Relaxed crystal structures

RbSeS (C2/c), relaxed in r2SCAN+rVV10:
{"group": "C2/c", "cell": {"a": 12.592, "b": 5.496, "c": 10.97, "beta": 95.71}, "sites": [["Rb", "8f", 0.8816, 0.3214, 0.4032], ["S", "8f", 0.1442, 0.1355, 0.4001], ["Se", "8f", 0.0942, 0.8308, 0.2776]]}

RbSeS (P-1), relaxed in r2SCAN+rVV10:
{"group": "P-1", "cell": {"a": 7.072, "b": 9.353, "c": 12.032, "alpha": 79.81, "beta": 87.58, "gamma": 76.41}, "sites": [["Rb", "2i", 0.121, 0.168, 0.4179], ["Rb", "2i", 0.1816, 0.5406, 0.1292], ["Rb", "2i", 0.2523, 0.9852, 0.9448], ["Rb", "2i", 0.3597, 0.446, 0.6145], ["Se", "2i", 0.0644, 0.8401, 0.2842], ["Se", "2i", 0.2388, 0.6306, 0.8415], ["Se", "2i", 0.3858, 0.8798, 0.247], ["Se", "2i", 0.4436, 0.777, 0.7344], ["S", "2i", 0.0414, 0.2211, 0.1219], ["S", "2i", 0.0861, 0.6163, 0.3861], ["S", "2i", 0.3843, 0.8084, 0.5533], ["S", "2i", 0.4708, 0.2661, 0.8717]]}

CsSeS (C2/c), relaxed in r2SCAN+rVV10:
{"group": "C2/c", "cell": {"a": 16.519, "b": 5.039, "c": 10.495, "beta": 87.37}, "sites": [["Cs", "8f", 0.142, 0.4792, 0.3841], ["S", "8f", 0.1514, 0.0099, 0.1334], ["Se", "8f", 0.0222, 0.9225, 0.1338]]}

CsSeS (P-1), relaxed in r2SCAN+rVV10:
{"group": "P-1", "cell": {"a": 4.704, "b": 6.181, "c": 7.71, "alpha": 75.32, "beta": 86.18, "gamma": 76.79}, "sites": [["Cs", "2i", 0.0871, 0.3105, 0.2925], ["Se", "2i", 0.3174, 0.0642, 0.8796], ["S", "2i", 0.4665, 0.7306, 0.341]]}

CsSeS (P-1), relaxed in LDA:
{"group": "P-1", "cell": {"a": 4.571, "b": 5.882, "c": 7.709, "alpha": 72.18, "beta": 85.43, "gamma": 77.78}, "sites": [["Cs", "2i", 0.0912, 0.3118, 0.2866], ["Se", "2i", 0.3145, 0.059, 0.8797], ["S", "2i", 0.478, 0.7153, 0.3634]]}

CsSeS (P21/c), relaxed in r2SCAN+rVV10:
{"group": "P2_1/c", "cell": {"a": 4.697, "b": 7.497, "c": 12.022, "beta": 103.54}, "sites": [["Cs", "4e", 0.4238, 0.3608, 0.1472], ["Se", "4e", 0.8152, 0.1122, 0.9571], ["S", "4e", 0.0478, 0.2762, 0.8564]]}

RbSeS (P-1), relaxed in r2SCAN+rVV10:
{"group": "P-1", "cell": {"a": 7.032, "b": 10.104, "c": 11.783, "alpha": 75.47, "beta": 79.24, "gamma": 72.22}, "sites": [["Rb", "2i", 0.1258, 0.1728, 0.4509], ["Rb", "2i", 0.2212, 0.5203, 0.0986], ["Rb", "2i", 0.2617, 0.9829, 0.9204], ["Rb", "2i", 0.3467, 0.4726, 0.6389], ["S", "2i", 0.099, 0.781, 0.2493], ["S", "2i", 0.3161, 0.6997, 0.8051], ["S", "2i", 0.368, 0.8321, 0.2183], ["S", "2i", 0.4063, 0.8527, 0.6733], ["Se", "2i", 0.0155, 0.2313, 0.1377], ["Se", "2i", 0.1107, 0.5739, 0.3795], ["Se", "2i", 0.3935, 0.8203, 0.4942], ["Se", "2i", 0.4057, 0.2776, 0.9137]]}

CsSeS (P-1), relaxed in r2SCAN+rVV10:
{"group": "P-1", "cell": {"a": 7.425, "b": 9.544, "c": 12.504, "alpha": 80.04, "beta": 82.53, "gamma": 73.42}, "sites": [["Cs", "2i", 0.1069, 0.1795, 0.4321], ["Cs", "2i", 0.2063, 0.5159, 0.0951], ["Cs", "2i", 0.2497, 1.0002, 0.9576], ["Cs", "2i", 0.325, 0.4661, 0.6266], ["Se", "2i", 0.094, 0.8134, 0.2702], ["Se", "2i", 0.3357, 0.7141, 0.8032], ["Se", "2i", 0.4031, 0.8495, 0.2265], ["Se", "2i", 0.4025, 0.9011, 0.6632], ["S", "2i", -0.0295, 0.2308, 0.1482], ["S", "2i", 0.1334, 0.5904, 0.3626], ["S", "2i", 0.3944, 0.8278, 0.5073], ["S", "2i", 0.4421, 0.2955, 0.894]]}
